Relaxed crystal structures

CoScZrO5 (P4mm), relaxed in r2SCAN+U:
{"group": "P4mm", "cell": {"a": 3.719, "c": 7.854}, "sites": [["Co", "1a", 0, 0, 0], ["Sc", "1b", 0.5, 0.5, 0.2295], ["Zr", "1a", 0, 0, 0.5279], ["O", "1a", 0, 0, 0.7745], ["O", "2c", 0.5, 0, 0.0931], ["O", "2c", 0.5, 0, 0.4234]]}

CoScZrO5 (P21), relaxed in r2SCAN+U:
{"group": "P2_1", "cell": {"a": 3.935, "b": 10.18, "c": 5.498, "beta": 110.75}, "sites": [["Co", "2a", 0.2074, 0, 0.3612], ["Sc", "2a", 0.1461, 0.6776, 0.2851], ["Zr", "2a", 0.1328, 0.3121, 0.2742], ["O", "2a", 0.0394, 0.1254, 0.095], ["O", "2a", 0.0593, 0.8594, 0.0999], ["O", "2a", 0.2584, 0.4918, 0.5056], ["O", "2a", 0.2947, 0.168, 0.5952], ["O", "2a", 0.3098, 0.8249, 0.613]]}

CoScZrO5 (Cc), relaxed in r2SCAN+U:
{"group": "Cc", "cell": {"a": 11.008, "b": 4.939, "c": 7.076, "beta": 113.75}, "sites": [["Co", "4a", 0, 0.0057, 0], ["Sc", "4a", 0.1388, 0.4855, 0.2502], ["Zr", "4a", 0.8603, 0.4813, 0.2427], ["O", "4a", 0, 0.1737, 0.2504], ["O", "4a", 0.0742, 0.3327, 0.9537], ["O", "4a", 0.9182, 0.681, 0.0398], ["O", "4a", 0.1738, 0.8508, 0.1415], ["O", "4a", 0.8259, 0.1635, 0.8623]]}

CoScZrO5 (P21/c), relaxed in r2SCAN+U:
{"group": "P2_1/c", "cell": {"a": 12.687, "b": 5.47, "c": 5.017, "beta": 95.07}, "sites": [["Co", "4e", -0.0022, 0.376, 0.7536], ["Sc", "4e", 0.2122, 0.9465, 0.1646], ["Zr", "4e", 0.4085, 0.4605, 0.2272], ["O", "4e", 0.0777, 0.3743, 0.4489], ["O", "4e", 0.0827, 0.8725, 0.4283], ["O", "4e", 0.2723, 0.629, 0.3183], ["O", "4e", 0.3284, 0.361, 0.8487], ["O", "4e", 0.4826, 0.7618, 0.997]]}

CoScZrO5 (P21/c), relaxed in r2SCAN+U:
{"group": "P2_1/c", "cell": {"a": 12.571, "b": 5.364, "c": 5.058, "beta": 92.93}, "sites": [["Co", "4e", 0.5033, 0.3756, 0.7457], ["Sc", "4e", 0.2813, 0.9823, 0.3528], ["Zr", "4e", 0.1114, 0.0337, 0.8396], ["O", "4e", 0.0331, 0.3669, 0.7065], ["O", "4e", 0.1907, 0.7605, 0.5964], ["O", "4e", 0.2176, 0.2482, 0.595], ["O", "4e", 0.4137, 0.8747, 0.0797], ["O", "4e", 0.4235, 0.3759, 0.0552]]}

CoScZrO5 (Pbca), relaxed in r2SCAN+U:
{"group": "Pbca", "cell": {"a": 25.064, "b": 5.363, "c": 5.035}, "sites": [["Co", "8c", 0.9983, 0.3755, 0.2451], ["Sc", "8c", 0.1097, 0.9843, 0.8779], ["Zr", "8c", 0.1958, 0.0286, 0.3848], ["O", "8c", 0.2353, 0.3722, 0.2549], ["O", "8c", 0.1544, 0.7524, 0.1269], ["O", "8c", 0.1429, 0.2388, 0.1371], ["O", "8c", 0.0432, 0.8755, 0.5906], ["O", "8c", 0.0385, 0.3754, 0.565]]}

CoScZrO5 (Pbam), relaxed in r2SCAN+U:
{"group": "Pbam", "cell": {"a": 6.83, "b": 8.264, "c": 5.93}, "sites": [["Zr", "4g", 0.1198, 0.1701, 0], ["Co", "4f", 0, 0.5, 0.2441], ["Sc", "4h", 0.4008, 0.3276, 0.5], ["O", "4e", 0, 0, 0.2458], ["O", "4g", 0.1564, 0.4235, 0], ["O", "4h", 0.1265, 0.3946, 0.5], ["O", "8i", 0.357, 0.1948, 0.2199]]}

CoScZrO5 (P-1), relaxed in r2SCAN+U:
{"group": "P-1", "cell": {"a": 13.059, "b": 5.405, "c": 5.031, "alpha": 90.11, "beta": 82.82, "gamma": 104.26}, "sites": [["Co", "2i", 0.503, 0.8759, 0.2447], ["Co", "2i", 0.5033, 0.6248, 0.7473], ["Sc", "2i", 0.2828, 0.502, 0.8817], ["Sc", "2i", 0.2847, 1.0037, 0.4332], ["Zr", "2i", 0.1121, 0.9036, 0.0003], ["Zr", "2i", 0.112, 0.4039, 0.4273], ["O", "2i", 0.0196, 0.6445, 0.2865], ["O", "2i", 0.0201, 0.1453, 0.1998], ["O", "2i", 0.1898, 0.2076, 0.6848], ["O", "2i", 0.2201, 0.7064, 0.1794], ["O", "2i", 0.221, 0.207, 0.1776], ["O", "2i", 0.1917, 0.7097, 0.6911], ["O", "2i", 0.4131, 0.323, 0.6091], ["O", "2i", 0.4203, 0.0755, 0.1166], ["O", "2i", 0.4178, 0.8248, 0.5997], ["O", "2i", 0.4228, 0.5815, 0.0918]]}

CoScZrO5 (P-1), relaxed in r2SCAN+U:
{"group": "P-1", "cell": {"a": 12.596, "b": 5.409, "c": 5.034, "alpha": 90.02, "beta": 93.9, "gamma": 86.85}, "sites": [["Co", "1h", 0.5, 0.5, 0.5], ["Co", "1f", 0.5, 0, 0.5], ["Co", "2i", 0.5065, 0.2489, -0.0059], ["Sc", "2i", 0.2836, 0.297, 0.0229], ["Sc", "2i", 0.2838, 0.797, 0.5715], ["Zr", "2i", 0.1119, 0.8213, 0.0547], ["Zr", "2i", 0.1119, 0.3213, 0.4834], ["O", "2i", 0.0198, 0.6297, 0.2959], ["O", "2i", 0.0198, 0.1297, 0.2106], ["O", "2i", 0.1908, 0.071, 0.7792], ["O", "2i", 0.2203, 0.5435, 0.2886], ["O", "2i", 0.2204, 0.0444, 0.2868], ["O", "2i", 0.1912, 0.5713, 0.7859], ["O", "2i", 0.415, 0.013, 0.8143], ["O", "2i", 0.4189, 0.7606, 0.329], ["O", "2i", 0.4153, 0.5076, 0.8164], ["O", "2i", 0.4256, 0.2601, 0.2973]]}

CoScZrO5 (P-1), relaxed in r2SCAN+U:
{"group": "P-1", "cell": {"a": 25.211, "b": 5.412, "c": 5.039, "alpha": 90, "beta": 93.96, "gamma": 86.16}, "sites": [["Co", "2i", 0.3521, 0.5341, 0.5361], ["Co", "2i", 0.3526, 0.0342, 0.5353], ["Co", "2i", 0.3555, 0.2829, 0.031], ["Co", "2i", 0.3492, 0.7849, 0.0422], ["Sc", "2i", 0.2442, 0.3392, 0.0583], ["Sc", "2i", 0.2444, 0.839, 0.6084], ["Sc", "2i", 0.4611, 0.7624, 0.0034], ["Sc", "2i", 0.4609, 0.2624, 0.4717], ["Zr", "2i", 0.0466, 0.2335, 0.9768], ["Zr", "2i", 0.0466, 0.7335, 0.5554], ["Zr", "2i", 0.1586, 0.8685, 0.0917], ["Zr", "2i", 0.1585, 0.3684, 0.5178], ["O", "2i", 0.0091, 0.9774, 0.2552], ["O", "2i", 0.0091, 0.4774, 0.251], ["O", "2i", 0.0921, 0.4195, 0.7364], ["O", "2i", 0.0922, 0.9194, 0.8273], ["O", "2i", 0.1129, 0.6823, 0.336], ["O", "2i", 0.1129, 0.1822, 0.2419], ["O", "2i", 0.1978, 0.116, 0.8148], ["O", "2i", 0.1978, 0.6164, 0.8219], ["O", "2i", 0.2128, 0.5869, 0.3244], ["O", "2i", 0.2129, 0.0877, 0.323], ["O", "2i", 0.3101, 0.0489, 0.8491], ["O", "2i", 0.3098, 0.5441, 0.8528], ["O", "2i", 0.3119, 0.7975, 0.3651], ["O", "2i", 0.3151, 0.2959, 0.3339], ["O", "2i", 0.3945, 0.0177, 0.2194], ["O", "2i", 0.3942, 0.523, 0.2225], ["O", "2i", 0.3932, 0.2721, 0.7084], ["O", "2i", 0.3899, 0.7725, 0.738], ["O", "2i", 0.4955, 0.4995, 0.7483], ["O", "2i", 0.4954, -0.0018, 0.7483]]}

ScAlZrO5 (Pbam), no spin, relaxed in r2SCAN+U:
{"group": "Pbam", "cell": {"a": 7.669, "b": 8.03, "c": 5.767}, "sites": [["Zr", "4g", 0.1552, 0.1514, 0], ["Al", "4f", 0, 0.5, 0.2553], ["Sc", "4h", 0.367, 0.3382, 0.5], ["O", "4e", 0, 0, 0.2445], ["O", "4g", 0.1333, 0.4029, 0], ["O", "4h", 0.1116, 0.3817, 0.5], ["O", "8i", 0.3401, 0.171, 0.2427]]}

ScAlZrO5 (P-1), no spin, relaxed in r2SCAN+U:
{"group": "P-1", "cell": {"a": 25.275, "b": 5.422, "c": 5.032, "alpha": 90.01, "beta": 94.66, "gamma": 86.23}, "sites": [["Al", "2i", 0.3518, 0.5393, 0.5417], ["Al", "2i", 0.3526, 0.0392, 0.5402], ["Al", "2i", 0.3577, 0.2873, 0.0352], ["Al", "2i", 0.347, 0.7906, 0.0498], ["Sc", "2i", 0.2441, 0.3407, 0.073], ["Sc", "2i", 0.2433, 0.8415, 0.6246], ["Sc", "2i", 0.4607, 0.7619, 0.0032], ["Sc", "2i", 0.4616, 0.2622, 0.4663], ["Zr", "2i", 0.0465, 0.2338, 0.9796], ["Zr", "2i", 0.0465, 0.7337, 0.5583], ["Zr", "2i", 0.1582, 0.87, 0.1017], ["Zr", "2i", 0.1583, 0.37, 0.5272], ["O", "2i", 0.0091, 0.9771, 0.2558], ["O", "2i", 0.0091, 0.4772, 0.2517], ["O", "2i", 0.092, 0.4204, 0.7424], ["O", "2i", 0.092, 0.9203, 0.8329], ["O", "2i", 0.1127, 0.6827, 0.3427], ["O", "2i", 0.1127, 0.1827, 0.2495], ["O", "2i", 0.1972, 0.1171, 0.8267], ["O", "2i", 0.1973, 0.6183, 0.8342], ["O", "2i", 0.2127, 0.5892, 0.3379], ["O", "2i", 0.2126, 0.0897, 0.3359], ["O", "2i", 0.3096, 0.0546, 0.8626], ["O", "2i", 0.3096, 0.548, 0.8659], ["O", "2i", 0.3133, 0.8019, 0.3753], ["O", "2i", 0.3157, 0.3007, 0.3418], ["O", "2i", 0.3946, 0.0223, 0.218], ["O", "2i", 0.3947, 0.5297, 0.2195], ["O", "2i", 0.3913, 0.2776, 0.7091], ["O", "2i", 0.389, 0.7777, 0.7409], ["O", "2i", 0.4948, 0.5011, 0.7477], ["O", "2i", 0.4948, -0.0006, 0.7477]]}
